Relaxed structures from a DFT study of the etch step (*O)3Si(OH) + H2O(g) → (*O)2Si(OH)2 + *OH (H2O breaking the Si-O back bond) on amorphous SiO2 with 1.4 free OH per nm²

They can include metastable forms, forms that only their symmetry keeps from distorting, and reference structures, such as a clean host or a free molecule. Many lattices were held, and may come from another functional. Learned potentials proposed many of the starting structures, and made any amorphous part.

A slab (10 H, 59 O and 29 Si atoms), relaxed in r2SCAN+rVV10 with the first 34 atoms held:
98
Lattice="12.0481 0 0 -0.1842 12.0409 0 0 0 25" pbc="T T F"
H 6.495 8.504 6
H 1.397 2.37 6.221
H 5.891 4.253 6.189
H 11.44 11.547 6.235
O 0.269 11.591 6.618
O 0.771 2.226 6.933
O 8.161 3.645 7.092
H 10.633 4.226 7.212
Si 6.606 3.958 7.436
Si 6.571 8.685 7.449
Si 0.771 0.764 7.654
O 7.192 10.182 7.744
H 2.94 4.14 7.884
Si 9.444 3.98 8.027
O 5.941 2.668 8.148
O 7.549 7.546 8.092
O 5.076 8.57 8.086
O 2.237 0.405 8.21
O 6.488 5.182 8.481
O 9.145 0.083 8.704
O 11.695 0.874 8.784
O 9.067 5.368 8.81
O 3.884 10.753 8.875
O 9.703 2.679 8.951
Si 7.654 6.183 8.968
Si 7.948 10.878 9.001
Si 3.326 0.06 9.347
Si 10.2 1.178 9.301
Si 4.285 9.267 9.312
O 8.806 9.659 9.647
O 2.968 8.441 9.835
O 6.863 11.426 10.101
O 5.329 9.28 10.562
O 2.308 11.819 10.685
Si 2.983 4.293 9.36
O 3.075 5.888 9.524
O 4.485 1.139 9.647
Si 5.34 2.5 9.631
O 4.346 3.7 10.008
O 1.753 3.654 10.216
O 6.606 2.601 10.631
O 7.393 6.405 10.554
Si 2.861 7.041 10.603
O 10.443 1.067 10.872
O 1.4 6.816 11.275
Si 9.11 9.525 11.275
O 9.163 3.24 11.543
O 4.09 7.123 11.673
O 10.531 10.164 11.707
Si 7.065 11.616 11.687
Si 7.729 2.513 11.76
O 11.807 3.172 11.826
Si 1.374 3.323 11.781
O 9.015 7.995 11.788
O 8.117 0.931 11.923
Si 10.464 2.306 11.906
Si 7.737 7.009 12.016
Si 5.046 8.422 11.955
O 7.955 10.335 12.086
Si 2.028 0.304 12.159
O 2.117 1.935 12.189
O 6.446 7.862 12.527
O 0.308 11.923 12.487
O 5.778 11.912 12.637
O 1.793 4.645 12.672
Si 1.204 6.171 12.754
O 4.309 9.383 13.017
Si 11.33 10.771 12.991
O 8.063 5.888 13.143
O 7.18 3.01 13.168
O 2.817 11.635 13.25
O 10.25 1.61 13.335
O 11.739 6.111 13.35
O 0.209 9.562 13.556
O 1.933 7.307 13.696
Si 3.601 10.442 14.02
O 10.227 11.336 14.103
Si 9.3 0.527 14.184
Si 6.244 0.078 14.275
O 7.673 11.707 14.328
Si 1.191 8.593 14.409
H 11.786 2.212 14.476
O 0.609 2.559 14.705
Si 7.501 2.667 14.726
Si 8.271 5.702 14.762
Si 11.409 6.356 14.942
O 2.464 9.559 14.869
O 4.841 11.173 14.867
O 6.231 1.587 14.962
O 9.818 6.103 15.114
O 8.796 1.769 15.185
H 0.422 3.38 15.181
O 7.794 4.189 15.27
O 0.088 7.792 15.375
H 6.452 6.786 15.49
O 7.406 6.792 15.589
O 0.079 5.208 15.861
H 0.808 5.502 16.412

A slab (10 H, 59 O and 29 Si atoms), relaxed in r2SCAN+rVV10 with the first 34 atoms held:
98
Lattice="12.0481 0 0 -0.1842 12.0409 0 0 0 25" pbc="T T F"
H 6.495 8.504 6
H 1.397 2.37 6.221
H 5.891 4.253 6.189
H 11.44 11.547 6.235
O 0.269 11.591 6.618
O 0.771 2.226 6.933
O 8.161 3.645 7.092
H 10.633 4.226 7.212
Si 6.606 3.958 7.436
Si 6.571 8.685 7.449
Si 0.771 0.764 7.654
O 7.192 10.182 7.744
H 2.94 4.14 7.884
Si 9.444 3.98 8.027
O 5.941 2.668 8.148
O 7.549 7.546 8.092
O 5.076 8.57 8.086
O 2.237 0.405 8.21
O 6.488 5.182 8.481
O 9.145 0.083 8.704
O 11.695 0.874 8.784
O 9.067 5.368 8.81
O 3.884 10.753 8.875
O 9.703 2.679 8.951
Si 7.654 6.183 8.968
Si 7.948 10.878 9.001
Si 3.326 0.06 9.347
Si 10.2 1.178 9.301
Si 4.285 9.267 9.312
O 8.806 9.659 9.647
O 2.968 8.441 9.835
O 6.863 11.426 10.101
O 5.329 9.28 10.562
O 2.308 11.819 10.685
Si 3.081 4.285 9.362
O 3.19 5.88 9.492
O 4.478 1.127 9.641
Si 5.383 2.441 9.623
O 4.437 3.672 10.043
O 1.837 3.671 10.22
O 6.748 2.294 10.484
O 7.38 6.388 10.557
Si 2.896 7.021 10.571
O 10.373 1.091 10.887
O 1.421 6.752 11.182
Si 9.109 9.462 11.258
O 9.099 3.211 11.628
O 10.548 10.102 11.595
O 11.789 3.217 11.733
Si 1.36 3.36 11.748
O 4.102 7.098 11.659
Si 7.041 11.533 11.701
Si 7.683 2.461 11.758
O 9 7.943 11.785
Si 10.469 2.331 11.937
Si 7.711 6.966 12.048
Si 5.035 8.409 11.951
Si 1.979 0.312 12.139
O 7.962 10.286 12.084
O 8.149 0.856 12.189
O 2.041 1.954 12.231
O 0.248 11.943 12.403
O 6.438 7.876 12.523
O 5.725 11.828 12.586
O 1.704 4.663 12.697
Si 1.161 6.222 12.694
O 6.768 3.002 12.925
Si 11.24 10.804 12.893
O 4.222 9.37 12.958
O 7.974 5.837 13.171
O 11.677 6.264 13.224
O 2.755 11.647 13.242
O 10.329 1.687 13.386
O 0.136 9.65 13.547
O 1.88 7.396 13.589
O 10.004 11.375 13.824
Si 9.079 0.608 13.869
Si 3.533 10.419 13.978
Si 6.13 0.001 14.245
Si 1.144 8.661 14.348
O 7.543 11.705 14.403
Si 7.005 2.724 14.518
O 5.901 1.533 14.808
O 8.458 1.954 14.759
Si 8.304 5.575 14.788
Si 11.253 6.605 14.777
O 4.762 11.089 14.847
H 9.275 3.269 14.932
O 9.675 6.65 14.897
O 2.405 9.587 14.851
O 9.529 4.251 14.952
O 7.14 4.185 15.132
H 10.451 4.435 15.287
O 0.089 7.876 15.344
O 11.8 5.265 15.613
O 7.494 6.486 15.883
H 6.675 6.059 16.149
H 0.05 5.403 16.516

A slab (10 H, 59 O and 29 Si atoms), relaxed in r2SCAN+rVV10 with the first 34 atoms held:
98
Lattice="12.0481 0 0 -0.1842 12.0409 0 0 0 25" pbc="T T F"
H 6.495 8.504 6
H 1.397 2.37 6.221
H 5.891 4.253 6.189
H 11.44 11.547 6.235
O 0.269 11.591 6.618
O 0.771 2.226 6.933
O 8.161 3.645 7.092
H 10.633 4.226 7.212
Si 6.606 3.958 7.436
Si 6.571 8.685 7.449
Si 0.771 0.764 7.654
O 7.192 10.182 7.744
H 2.94 4.14 7.884
Si 9.444 3.98 8.027
O 5.941 2.668 8.148
O 7.549 7.546 8.092
O 5.076 8.57 8.086
O 2.237 0.405 8.21
O 6.488 5.182 8.481
O 9.145 0.083 8.704
O 11.695 0.874 8.784
O 9.067 5.368 8.81
O 3.884 10.753 8.875
O 9.703 2.679 8.951
Si 7.654 6.183 8.968
Si 7.948 10.878 9.001
Si 3.326 0.06 9.347
Si 10.2 1.178 9.301
Si 4.285 9.267 9.312
O 8.806 9.659 9.647
O 2.968 8.441 9.835
O 6.863 11.426 10.101
O 5.329 9.28 10.562
O 2.308 11.819 10.685
Si 3.003 4.271 9.355
O 3.057 5.871 9.456
O 4.476 1.14 9.635
Si 5.356 2.48 9.644
O 4.376 3.699 10.016
O 1.775 3.618 10.215
O 7.354 6.429 10.531
Si 2.879 7.011 10.557
O 6.59 2.43 10.703
O 10.318 1.069 10.895
O 1.422 6.77 11.23
Si 9.191 9.499 11.229
O 4.156 7.018 11.568
O 10.637 10.103 11.58
O 9.026 3.184 11.687
O 9.053 7.978 11.72
Si 7.06 11.502 11.695
O 11.747 3.142 11.792
Si 1.322 3.301 11.756
Si 5.027 8.361 11.914
Si 10.391 2.29 11.972
Si 7.585 2.501 11.962
Si 7.743 7.046 11.972
O 8.078 10.333 12.061
Si 2.022 0.272 12.171
O 2.044 1.918 12.247
O 8.017 0.866 12.265
O 6.461 7.908 12.503
O 0.304 11.887 12.484
O 5.728 11.537 12.584
O 1.689 4.616 12.68
Si 1.183 6.179 12.722
O 4.088 9.23 12.887
Si 11.282 10.749 12.935
O 8.148 5.919 13.038
O 6.882 3.052 13.288
O 11.711 6.21 13.308
O 2.821 11.589 13.252
O 10.236 1.627 13.415
O 1.909 7.326 13.638
O 0.12 9.541 13.583
O 10.051 11.311 13.871
Si 9.068 0.5 13.961
Si 3.526 10.294 13.963
Si 5.979 11.708 14.23
Si 1.169 8.593 14.388
O 7.59 11.488 14.407
O 9.472 4.231 14.646
Si 8.508 5.765 14.62
O 5.816 1.152 14.742
Si 6.863 2.386 14.818
H 9.12 3.286 14.753
O 4.824 10.746 14.847
O 8.416 1.76 14.927
Si 11.338 6.57 14.863
O 9.751 6.786 14.943
O 2.394 9.54 14.879
H 10.323 4.316 15.159
O 0.179 7.807 15.442
O 7.357 5.68 15.632
O 11.688 5.182 15.69
H 6.827 4.429 15.869
O 6.526 3.407 15.952
H 11.947 5.24 16.614

A slab (10 H, 59 O and 29 Si atoms), relaxed in r2SCAN+rVV10 with the first 34 atoms held:
98
Lattice="12.0481 0 0 -0.1842 12.0409 0 0 0 25" pbc="T T F"
H 6.495 8.504 6
H 1.397 2.37 6.221
H 5.891 4.253 6.189
H 11.44 11.547 6.235
O 0.269 11.591 6.618
O 0.771 2.226 6.933
O 8.161 3.645 7.092
H 10.633 4.226 7.212
Si 6.606 3.958 7.436
Si 6.571 8.685 7.449
Si 0.771 0.764 7.654
O 7.192 10.182 7.744
H 2.94 4.14 7.884
Si 9.444 3.98 8.027
O 5.941 2.668 8.148
O 7.549 7.546 8.092
O 5.076 8.57 8.086
O 2.237 0.405 8.21
O 6.488 5.182 8.481
O 9.145 0.083 8.704
O 11.695 0.874 8.784
O 9.067 5.368 8.81
O 3.884 10.753 8.875
O 9.703 2.679 8.951
Si 7.654 6.183 8.968
Si 7.948 10.878 9.001
Si 3.326 0.06 9.347
Si 10.2 1.178 9.301
Si 4.285 9.267 9.312
O 8.806 9.659 9.647
O 2.968 8.441 9.835
O 6.863 11.426 10.101
O 5.329 9.28 10.562
O 2.308 11.819 10.685
Si 3.003 4.272 9.355
O 3.06 5.872 9.453
O 4.475 1.14 9.635
Si 5.356 2.48 9.644
O 4.375 3.698 10.016
O 1.774 3.625 10.22
O 7.353 6.43 10.53
Si 2.881 7.011 10.555
O 6.588 2.429 10.704
O 10.319 1.07 10.895
O 1.423 6.765 11.227
Si 9.192 9.498 11.229
O 4.158 7.017 11.566
O 10.638 10.102 11.58
O 9.024 3.182 11.688
O 9.054 7.976 11.719
Si 7.061 11.5 11.695
O 11.746 3.143 11.795
Si 1.32 3.302 11.758
Si 5.028 8.361 11.913
Si 10.389 2.289 11.974
Si 7.584 2.499 11.963
Si 7.744 7.045 11.972
O 8.079 10.332 12.061
Si 2.022 0.271 12.171
O 2.042 1.918 12.249
O 8.017 0.864 12.265
O 6.462 7.907 12.503
O 0.305 11.884 12.486
O 5.728 11.532 12.584
O 1.685 4.615 12.69
Si 1.184 6.184 12.721
O 4.087 9.23 12.884
Si 11.283 10.746 12.936
O 8.15 5.916 13.035
O 6.882 3.049 13.29
O 11.722 6.215 13.325
O 2.824 11.591 13.252
O 10.235 1.625 13.416
O 1.921 7.327 13.634
O 0.121 9.536 13.582
O 10.052 11.31 13.871
Si 9.067 0.497 13.962
Si 3.527 10.293 13.962
Si 5.98 11.703 14.23
Si 1.172 8.591 14.386
O 7.59 11.484 14.407
O 9.462 4.22 14.649
Si 8.502 5.755 14.62
O 5.813 1.147 14.738
Si 6.86 2.381 14.819
H 9.106 3.277 14.757
O 4.825 10.741 14.846
O 8.412 1.756 14.927
Si 11.334 6.567 14.885
O 9.748 6.769 14.947
O 2.395 9.541 14.877
H 10.299 4.304 15.183
O 0.194 7.798 15.443
O 7.342 5.673 15.621
O 11.582 5.214 15.795
H 6.82 4.424 15.867
O 6.517 3.402 15.951
H 0.414 4.966 16.092

A slab (10 H, 59 O and 29 Si atoms), relaxed in r2SCAN+rVV10 with the first 34 atoms held:
98
Lattice="12.0481 0 0 -0.1842 12.0409 0 0 0 25" pbc="T T F"
H 6.495 8.504 6
H 1.397 2.37 6.221
H 5.891 4.253 6.189
H 11.44 11.547 6.235
O 0.269 11.591 6.618
O 0.771 2.226 6.933
O 8.161 3.645 7.092
H 10.633 4.226 7.212
Si 6.606 3.958 7.436
Si 6.571 8.685 7.449
Si 0.771 0.764 7.654
O 7.192 10.182 7.744
H 2.94 4.14 7.884
Si 9.444 3.98 8.027
O 5.941 2.668 8.148
O 7.549 7.546 8.092
O 5.076 8.57 8.086
O 2.237 0.405 8.21
O 6.488 5.182 8.481
O 9.145 0.083 8.704
O 11.695 0.874 8.784
O 9.067 5.368 8.81
O 3.884 10.753 8.875
O 9.703 2.679 8.951
Si 7.654 6.183 8.968
Si 7.948 10.878 9.001
Si 3.326 0.06 9.347
Si 10.2 1.178 9.301
Si 4.285 9.267 9.312
O 8.806 9.659 9.647
O 2.968 8.441 9.835
O 6.863 11.426 10.101
O 5.329 9.28 10.562
O 2.308 11.819 10.685
Si 2.931 4.264 9.358
O 2.954 5.865 9.484
O 4.483 1.149 9.651
Si 5.342 2.519 9.659
O 4.313 3.71 9.996
O 1.712 3.588 10.228
O 7.353 6.451 10.529
Si 2.864 7.019 10.579
O 6.521 2.647 10.78
O 10.335 1.04 10.884
Si 9.225 9.533 11.228
O 1.441 6.811 11.333
O 4.178 7.015 11.551
O 10.674 10.101 11.642
O 9.058 3.169 11.71
O 9.067 8.008 11.715
Si 7.076 11.535 11.682
Si 1.308 3.258 11.785
O 11.747 3.051 11.915
Si 7.754 7.092 11.949
Si 5.033 8.366 11.904
Si 10.363 2.211 12.009
Si 7.592 2.52 11.992
O 8.139 10.394 12.045
O 7.91 0.917 12.104
Si 2.065 0.253 12.19
O 2.08 1.896 12.264
O 6.469 7.932 12.513
O 5.773 11.467 12.626
O 0.364 11.844 12.554
O 1.713 4.579 12.691
Si 1.24 6.147 12.802
O 4.105 9.206 12.907
O 8.127 5.979 13.044
Si 11.393 10.66 12.998
O 2.891 11.585 13.264
O 10.18 1.41 13.381
O 11.792 6.186 13.435
O 7.096 2.981 13.455
O 0.279 9.428 13.512
O 2.031 7.228 13.753
Si 3.594 10.296 13.983
O 10.261 11.147 14.107
Si 9.263 0.298 14.212
Si 6.094 11.652 14.247
Si 1.287 8.54 14.426
O 7.709 11.338 14.359
Si 8.661 5.79 14.555
O 9.266 4.298 14.699
O 6.059 1.086 14.843
Si 7.21 2.251 14.939
O 9.804 6.891 14.943
O 2.482 9.528 14.917
O 4.902 10.723 14.872
Si 11.391 6.589 14.978
O 8.632 1.458 15.223
H 9.969 4.145 15.343
H 6.717 6.558 15.42
O 0.269 7.834 15.502
O 7.406 5.912 15.596
H 6.974 4.187 16.047
O 11.603 5.313 15.973
O 6.808 3.234 16.13
H 0.346 5.274 16.514

A slab (10 H, 59 O and 29 Si atoms), relaxed in r2SCAN+rVV10 with the first 34 atoms held:
98
Lattice="12.0481 0 0 -0.1842 12.0409 0 0 0 25" pbc="T T F"
H 6.495 8.504 6
H 1.397 2.37 6.221
H 5.891 4.253 6.189
H 11.44 11.547 6.235
O 0.269 11.591 6.618
O 0.771 2.226 6.933
O 8.161 3.645 7.092
H 10.633 4.226 7.212
Si 6.606 3.958 7.436
Si 6.571 8.685 7.449
Si 0.771 0.764 7.654
O 7.192 10.182 7.744
H 2.94 4.14 7.884
Si 9.444 3.98 8.027
O 5.941 2.668 8.148
O 7.549 7.546 8.092
O 5.076 8.57 8.086
O 2.237 0.405 8.21
O 6.488 5.182 8.481
O 9.145 0.083 8.704
O 11.695 0.874 8.784
O 9.067 5.368 8.81
O 3.884 10.753 8.875
O 9.703 2.679 8.951
Si 7.654 6.183 8.968
Si 7.948 10.878 9.001
Si 3.326 0.06 9.347
Si 10.2 1.178 9.301
Si 4.285 9.267 9.312
O 8.806 9.659 9.647
O 2.968 8.441 9.835
O 6.863 11.426 10.101
O 5.329 9.28 10.562
O 2.308 11.819 10.685
Si 2.937 4.277 9.356
O 3.005 5.874 9.507
Si 5.334 2.518 9.643
O 4.485 1.144 9.652
O 4.302 3.697 10
O 1.704 3.617 10.214
O 7.376 6.431 10.539
Si 2.864 7.032 10.594
O 6.55 2.687 10.7
O 10.402 1.061 10.878
O 1.423 6.812 11.308
Si 9.163 9.539 11.257
O 9.109 3.223 11.645
O 4.137 7.075 11.617
O 9.053 8.006 11.749
O 10.589 10.149 11.706
Si 7.072 11.595 11.682
Si 1.326 3.287 11.776
O 8.012 0.956 11.931
Si 7.643 2.538 11.871
O 11.769 3.092 11.929
Si 5.056 8.393 11.934
Si 10.39 2.247 11.975
Si 7.767 7.046 11.976
O 8.025 10.355 12.061
Si 2.049 0.276 12.176
O 2.091 1.919 12.244
O 6.472 7.877 12.528
O 0.339 11.89 12.529
O 1.749 4.601 12.68
O 5.785 11.738 12.653
Si 1.226 6.156 12.781
O 4.257 9.305 12.988
Si 11.378 10.713 13.018
O 8.139 5.922 13.07
O 7.098 2.982 13.308
O 2.859 11.614 13.26
O 10.152 1.49 13.366
O 11.765 6.149 13.382
O 0.278 9.494 13.525
O 1.998 7.26 13.724
Si 3.627 10.386 14.014
O 10.306 11.236 14.174
Si 9.326 0.388 14.283
O 7.732 11.519 14.316
Si 6.121 11.949 14.277
Si 1.256 8.557 14.423
Si 8.505 5.554 14.608
O 6.298 1.375 14.945
Si 7.599 2.6 14.854
O 8.652 3.99 14.935
O 2.497 9.54 14.893
O 4.887 11.017 14.881
Si 11.423 6.432 14.97
O 9.796 6.441 15.062
O 8.792 1.539 15.352
H 6.708 6.757 15.382
O 0.175 7.802 15.423
O 7.196 5.948 15.562
O -0.04 5.258 15.925
H 11.502 4.44 15.954
H 6.626 4.467 16.006
H 5.681 3.098 16.089
O 6.58 3.46 16.072

A slab (10 H, 59 O and 29 Si atoms), relaxed in r2SCAN+rVV10 with the first 34 atoms held:
98
Lattice="12.0481 0 0 -0.1842 12.0409 0 0 0 25" pbc="T T F"
H 6.495 8.504 6
H 1.397 2.37 6.221
H 5.891 4.253 6.189
H 11.44 11.547 6.235
O 0.269 11.591 6.618
O 0.771 2.226 6.933
O 8.161 3.645 7.092
H 10.633 4.226 7.212
Si 6.606 3.958 7.436
Si 6.571 8.685 7.449
Si 0.771 0.764 7.654
O 7.192 10.182 7.744
H 2.94 4.14 7.884
Si 9.444 3.98 8.027
O 5.941 2.668 8.148
O 7.549 7.546 8.092
O 5.076 8.57 8.086
O 2.237 0.405 8.21
O 6.488 5.182 8.481
O 9.145 0.083 8.704
O 11.695 0.874 8.784
O 9.067 5.368 8.81
O 3.884 10.753 8.875
O 9.703 2.679 8.951
Si 7.654 6.183 8.968
Si 7.948 10.878 9.001
Si 3.326 0.06 9.347
Si 10.2 1.178 9.301
Si 4.285 9.267 9.312
O 8.806 9.659 9.647
O 2.968 8.441 9.835
O 6.863 11.426 10.101
O 5.329 9.28 10.562
O 2.308 11.819 10.685
Si 3.072 4.284 9.359
O 3.147 5.878 9.515
O 4.478 1.134 9.642
Si 5.381 2.455 9.633
O 4.438 3.692 10.033
O 1.846 3.614 10.195
O 7.36 6.397 10.546
O 6.7 2.354 10.576
Si 2.87 7.028 10.59
O 10.38 1.059 10.878
O 1.398 6.754 11.215
Si 9.113 9.478 11.255
O 9.144 3.204 11.587
O 10.551 10.102 11.612
O 11.816 3.184 11.711
Si 1.384 3.319 11.731
O 4.085 7.112 11.67
O 9.005 7.952 11.748
Si 7.045 11.561 11.705
Si 7.722 2.482 11.793
Si 10.494 2.306 11.915
Si 7.707 7.001 12.014
Si 5.025 8.418 11.957
Si 1.986 0.283 12.149
O 7.966 10.304 12.08
O 8.156 0.87 12.196
O 2.055 1.921 12.24
O 0.262 11.9 12.42
O 6.44 7.894 12.515
O 5.735 11.871 12.601
O 1.753 4.62 12.662
Si 1.149 6.153 12.71
Si 11.261 10.764 12.918
O 4.244 9.374 12.991
O 6.978 3.069 13.06
O 8.006 5.872 13.125
O 10.363 1.639 13.347
O 11.672 6.08 13.267
O 2.744 11.612 13.258
O 1.843 7.322 13.625
O 0.108 9.594 13.594
Si 9.153 0.579 13.914
O 10.048 11.333 13.889
Si 3.516 10.396 14.015
Si 6.155 0.035 14.264
Si 1.088 8.566 14.388
O 7.564 11.634 14.382
Si 7.305 2.701 14.621
H 8.178 9.828 14.605
Si 8.155 5.686 14.756
O 8.513 8.945 14.845
O 6.08 1.578 14.861
O 8.629 1.814 14.906
Si 11.335 6.276 14.877
O 2.373 9.524 14.85
O 4.754 11.136 14.85
O 9.747 6.001 15.072
O 7.618 4.182 15.224
O -0.033 7.739 15.303
H 9.346 9.116 15.298
H 7.529 7.631 15.481
O 7.239 6.7 15.592
O 0.11 5.205 15.775
H 11.773 4.333 15.886

A slab (10 H, 59 O and 29 Si atoms), relaxed in r2SCAN+rVV10 with the first 34 atoms held:
98
Lattice="12.0481 0 0 -0.1842 12.0409 0 0 0 25" pbc="T T F"
H 6.495 8.504 6
H 1.397 2.37 6.221
H 5.891 4.253 6.189
H 11.44 11.547 6.235
O 0.269 11.591 6.618
O 0.771 2.226 6.933
O 8.161 3.645 7.092
H 10.633 4.226 7.212
Si 6.606 3.958 7.436
Si 6.571 8.685 7.449
Si 0.771 0.764 7.654
O 7.192 10.182 7.744
H 2.94 4.14 7.884
Si 9.444 3.98 8.027
O 5.941 2.668 8.148
O 7.549 7.546 8.092
O 5.076 8.57 8.086
O 2.237 0.405 8.21
O 6.488 5.182 8.481
O 9.145 0.083 8.704
O 11.695 0.874 8.784
O 9.067 5.368 8.81
O 3.884 10.753 8.875
O 9.703 2.679 8.951
Si 7.654 6.183 8.968
Si 7.948 10.878 9.001
Si 3.326 0.06 9.347
Si 10.2 1.178 9.301
Si 4.285 9.267 9.312
O 8.806 9.659 9.647
O 2.968 8.441 9.835
O 6.863 11.426 10.101
O 5.329 9.28 10.562
O 2.308 11.819 10.685
Si 3.068 4.286 9.36
O 3.15 5.88 9.517
O 4.48 1.133 9.641
Si 5.379 2.456 9.633
O 4.433 3.691 10.032
O 1.838 3.622 10.197
O 7.367 6.4 10.547
O 6.697 2.362 10.578
Si 2.868 7.029 10.593
O 10.382 1.058 10.878
O 1.397 6.754 11.216
Si 9.114 9.488 11.256
O 9.148 3.204 11.585
O 10.557 10.105 11.603
O 11.818 3.181 11.731
Si 1.389 3.327 11.737
O 4.086 7.115 11.671
Si 7.04 11.563 11.706
Si 7.724 2.482 11.791
O 9 7.967 11.778
Si 10.494 2.304 11.913
Si 7.703 7.005 12.012
Si 5.022 8.423 11.959
Si 1.986 0.289 12.148
O 7.965 10.308 12.078
O 8.158 0.872 12.189
O 2.062 1.927 12.236
O 0.257 11.917 12.418
O 6.436 7.892 12.52
O 5.727 11.887 12.593
O 1.755 4.628 12.664
Si 1.151 6.163 12.719
Si 11.268 10.765 12.913
O 4.251 9.384 12.994
O 6.995 3.078 13.063
O 8.011 5.884 13.133
O 11.677 6.1 13.277
O 2.744 11.619 13.254
O 10.353 1.637 13.352
O 1.857 7.336 13.62
O 0.136 9.603 13.567
Si 9.126 0.54 13.917
O 10.043 11.325 13.871
Si 3.517 10.407 14.016
Si 6.152 0.046 14.259
Si 1.099 8.578 14.388
O 7.55 11.647 14.37
Si 7.316 2.701 14.621
Si 8.2 5.685 14.753
O 4.752 11.152 14.849
O 6.082 1.594 14.86
O 8.636 1.805 14.915
H 11.094 2.396 14.891
Si 11.377 6.289 14.903
O 2.384 9.535 14.854
O 9.762 6.054 15.077
O 7.662 4.183 15.222
O -0.013 7.768 15.307
O 7.239 6.671 15.6
H 7.485 7.596 15.673
O 11.299 2.728 15.784
H 11.887 4.29 15.803
O 0.143 5.231 15.784
H 10.444 2.687 16.227

A slab (10 H, 59 O and 29 Si atoms), relaxed in r2SCAN+rVV10 with the first 34 atoms held:
98
Lattice="12.0481 0 0 -0.1842 12.0409 0 0 0 25" pbc="T T F"
H 6.495 8.504 6
H 1.397 2.37 6.221
H 5.891 4.253 6.189
H 11.44 11.547 6.235
O 0.269 11.591 6.618
O 0.771 2.226 6.933
O 8.161 3.645 7.092
H 10.633 4.226 7.212
Si 6.606 3.958 7.436
Si 6.571 8.685 7.449
Si 0.771 0.764 7.654
O 7.192 10.182 7.744
H 2.94 4.14 7.884
Si 9.444 3.98 8.027
O 5.941 2.668 8.148
O 7.549 7.546 8.092
O 5.076 8.57 8.086
O 2.237 0.405 8.21
O 6.488 5.182 8.481
O 9.145 0.083 8.704
O 11.695 0.874 8.784
O 9.067 5.368 8.81
O 3.884 10.753 8.875
O 9.703 2.679 8.951
Si 7.654 6.183 8.968
Si 7.948 10.878 9.001
Si 3.326 0.06 9.347
Si 10.2 1.178 9.301
Si 4.285 9.267 9.312
O 8.806 9.659 9.647
O 2.968 8.441 9.835
O 6.863 11.426 10.101
O 5.329 9.28 10.562
O 2.308 11.819 10.685
Si 3.049 4.285 9.366
O 3.136 5.882 9.522
O 4.482 1.132 9.639
Si 5.371 2.461 9.631
O 4.42 3.693 10.028
O 1.823 3.645 10.217
O 7.37 6.406 10.547
O 6.687 2.386 10.58
Si 2.863 7.033 10.593
O 10.385 1.059 10.877
O 1.389 6.787 11.229
Si 9.115 9.497 11.259
O 9.148 3.21 11.579
O 10.556 10.114 11.618
O 11.815 3.186 11.721
O 4.077 7.12 11.678
Si 7.045 11.573 11.705
Si 7.724 2.487 11.786
Si 1.385 3.323 11.767
O 9.002 7.973 11.78
Si 10.493 2.308 11.908
Si 7.707 7.012 12.01
Si 5.022 8.425 11.957
Si 1.996 0.298 12.148
O 7.965 10.314 12.08
O 8.149 0.883 12.168
O 2.102 1.927 12.189
O 0.27 11.919 12.432
O 6.429 7.88 12.523
O 5.733 11.882 12.601
O 1.773 4.648 12.664
Si 1.163 6.168 12.717
Si 11.271 10.777 12.924
O 4.26 9.377 13.007
O 7.007 3.086 13.066
O 8.012 5.885 13.129
O 10.346 1.631 13.34
O 11.692 6.093 13.303
O 2.755 11.618 13.251
O 1.863 7.327 13.647
O 0.133 9.594 13.571
Si 9.15 0.556 13.949
O 10.063 11.332 13.902
Si 3.535 10.421 14.015
Si 6.169 0.055 14.262
H 11.811 2.19 14.432
Si 1.114 8.595 14.386
O 7.568 11.667 14.373
O 0.627 2.579 14.631
Si 7.333 2.706 14.623
Si 8.203 5.696 14.747
O 6.094 1.603 14.865
O 8.654 1.827 14.928
Si 11.354 6.326 14.898
O 2.398 9.54 14.859
O 4.765 11.159 14.856
H 0.421 3.386 15.123
O 9.767 6.047 15.081
O 7.633 4.205 15.224
O 0.016 7.77 15.336
H 6.425 6.732 15.617
O 7.38 6.807 15.587
O 0.044 5.186 15.811
H 0.76 5.49 16.372
